Relaxed surfaces of K2SbOF5 (Cm)

Miller indices refer to the conventional cell with roughly a = 10.2 Å, b = 5.8 Å, c = 4.6 Å, beta = 91.2°. A slab's termination, or an adsorbate's site, needn't be the most stable one. Unless it was free, the lattice is the bulk crystal's, which may come from another functional.

A (001) slab (15 F, 6 K, 3 O and 3 Sb atoms), relaxed in r2SCAN+rVV10 with the first 9 atoms held:
27
Lattice="5.7004 0 0 -2.8502 5.0908 0 0 0 27.5876" pbc="T T F"
K 2.85 1.731 12.389
F -1.423 4.4 12.661
F 1.423 4.4 12.661
F 0 1.499 12.816
Sb 2.85 4.947 13.871
O 2.85 3.355 14.78
F 1.375 0.812 14.855
F 4.326 0.812 14.855
K 0 3.303 15.198
F -1.481 4.452 7.927
F 1.481 4.452 7.927
K 2.85 1.681 8.007
F 0 1.551 8.264
Sb 2.85 4.945 9.213
O 2.85 3.339 10.101
F 1.399 0.75 10.229
F 4.301 0.75 10.229
K 0 3.279 10.638
K 2.85 1.743 17.07
F -1.419 4.438 17.246
F 1.419 4.438 17.246
F 0 1.531 17.439
Sb 2.85 4.959 18.481
O 2.85 3.358 19.363
F 1.362 0.794 19.496
F 4.339 0.794 19.496
K 0 3.265 19.689

A (010) slab (20 F, 8 K, 4 O and 4 Sb atoms), relaxed in r2SCAN+rVV10 with the first 14 atoms held:
36
Lattice="4.6095 0 0 -0.0672 10.1814 0 0 0 26.9655" pbc="T T F"
K 1.426 1.858 12.058
F 3.641 3.646 12.058
Sb 0.077 5.296 12.058
O 0.975 6.894 12.058
K 3.183 8.503 12.058
F 1.067 4.346 13.432
F 3.506 0.744 13.48
F 3.472 5.835 13.485
F 1.033 9.437 13.533
Sb 0.11 0.205 14.908
O 1.008 1.803 14.908
K 3.217 3.412 14.908
K 1.393 6.948 14.908
F 3.608 8.737 14.908
F 3.424 0.713 7.918
F 1.044 9.34 7.955
Sb 0.11 0.197 9.216
O 0.928 1.842 9.324
K 3.136 3.13 9.296
K 1.458 7.193 9.409
F 3.666 8.671 9.375
F 3.505 5.811 10.571
F 3.502 0.717 10.684
F 1.083 4.379 10.665
F 1.06 9.511 10.659
F 1.093 4.42 16.307
F 3.469 5.808 16.281
F 1.05 9.47 16.3
F 3.538 0.72 16.395
K 1.492 2.102 17.557
F 3.699 3.58 17.59
O 0.894 6.933 17.642
Sb 0.076 5.288 17.749
K 3.103 8.221 17.669
F 1.078 4.25 19.011
F 3.391 5.803 19.048

A (20-1) slab (20 F, 8 K, 4 O and 4 Sb atoms), relaxed in r2SCAN+rVV10 with the first 14 atoms held:
36
Lattice="5.7004 0 0 -2.8502 6.845 0 0 0 28.4787" pbc="T T F"
O 0 5.512 12.071
K 2.85 5.192 12.345
Sb 2.85 0.456 12.471
K 0 2.839 12.638
F 2.85 2.381 12.797
F 1.475 0.5 13.843
F 4.225 0.5 13.843
F -1.427 4.63 14.636
F 1.427 4.63 14.636
O 0 2.431 15.499
K 2.85 2.111 15.774
Sb 0 4.219 15.899
K 2.85 6.603 16.066
F 0 6.145 16.225
F -1.425 3.998 7.792
F 1.425 3.998 7.792
O 2.85 1.703 8.712
K 0 1.517 8.959
Sb 2.85 3.521 8.991
K 0 5.82 9.266
F 2.85 5.476 9.358
F -1.487 3.58 10.4
F 1.487 3.58 10.4
F 1.406 0.86 11.233
F 4.294 0.86 11.233
F -1.384 4.272 17.272
F 1.384 4.272 17.272
F 1.386 1.362 18.062
F 4.314 1.362 18.062
K 0 5.967 19.128
O 2.85 6.121 19.276
Sb 0 1.114 19.438
K 2.85 3.429 19.411
F 0 3.064 19.501
F 1.435 1.288 20.702
F 4.265 1.288 20.702

A (110) slab (15 F, 6 K, 3 O and 3 Sb atoms), relaxed in r2SCAN+rVV10 with the first 9 atoms held:
27
Lattice="4.6095 0 0 -0.0336 5.8343 0 0 0 28.7539" pbc="T T F"
F 3.506 2.737 12.811
K 3.217 5.762 12.754
O 1.008 4.358 13.54
F 1.1 1.464 13.585
Sb 0.11 2.964 14.32
F 3.675 1.525 15.126
F 3.506 4.132 15.302
F 1.1 2.807 15.984
K 1.426 5.798 16
F 3.481 5.718 7.868
K 3.165 2.918 7.97
O 0.954 1.648 8.623
F 1.116 4.5 8.661
Sb 0.133 0.168 9.33
F 3.691 4.546 10.185
F 3.484 1.296 10.332
F 1.109 0.042 11.015
K 1.406 3.013 11.024
K 3.273 2.714 17.649
F 3.473 5.582 17.834
F 1.074 4.279 18.518
O 1.03 1.314 18.579
Sb 0.085 5.747 19.342
F 3.667 4.257 20.063
F 3.57 1.1 20.37
K 1.525 2.778 20.727
F 1.105 5.495 20.972

A (111) slab (20 F, 8 K, 4 O and 4 Sb atoms), relaxed in r2SCAN+rVV10 with the first 14 atoms held:
36
Lattice="5.8344 0 0 -2.7582 6.7922 0 0 0 28.4589" pbc="T T F"
F 2.822 4.519 12.3
K -0.167 4.764 12.54
K -0.147 0.467 12.686
Sb 2.659 2.627 12.708
F 2.879 0.694 12.846
O 1.27 2.672 13.903
F 4.165 2.757 13.928
F 1.511 5.663 14.531
F -1.715 5.639 14.764
F -0.228 0.866 15.675
K 2.617 1.111 15.916
K -0.121 3.606 16.062
Sb 2.686 5.766 16.084
F 2.906 3.833 16.221
F -1.269 6.179 7.681
F 1.393 6.134 8.036
F 2.865 1.403 8.916
K -0.185 1.515 9.24
F 0 4.29 9.229
Sb -0.118 6.27 9.214
K 2.854 4.251 9.46
O -1.501 6.318 10.426
F 1.32 6.282 10.547
F 1.481 2.548 11.136
F 4.087 2.501 11.371
O 1.274 5.802 17.25
F -1.631 5.907 17.275
F 4.37 2.035 17.798
F 1.067 2.057 18.174
F -0.28 4.045 19.166
K 2.563 4.144 19.337
K 2.606 0.015 19.415
F 5.702 0.156 19.531
Sb -0.42 2.096 19.474
O 3.891 2.126 20.471
F 1.024 2.293 20.716
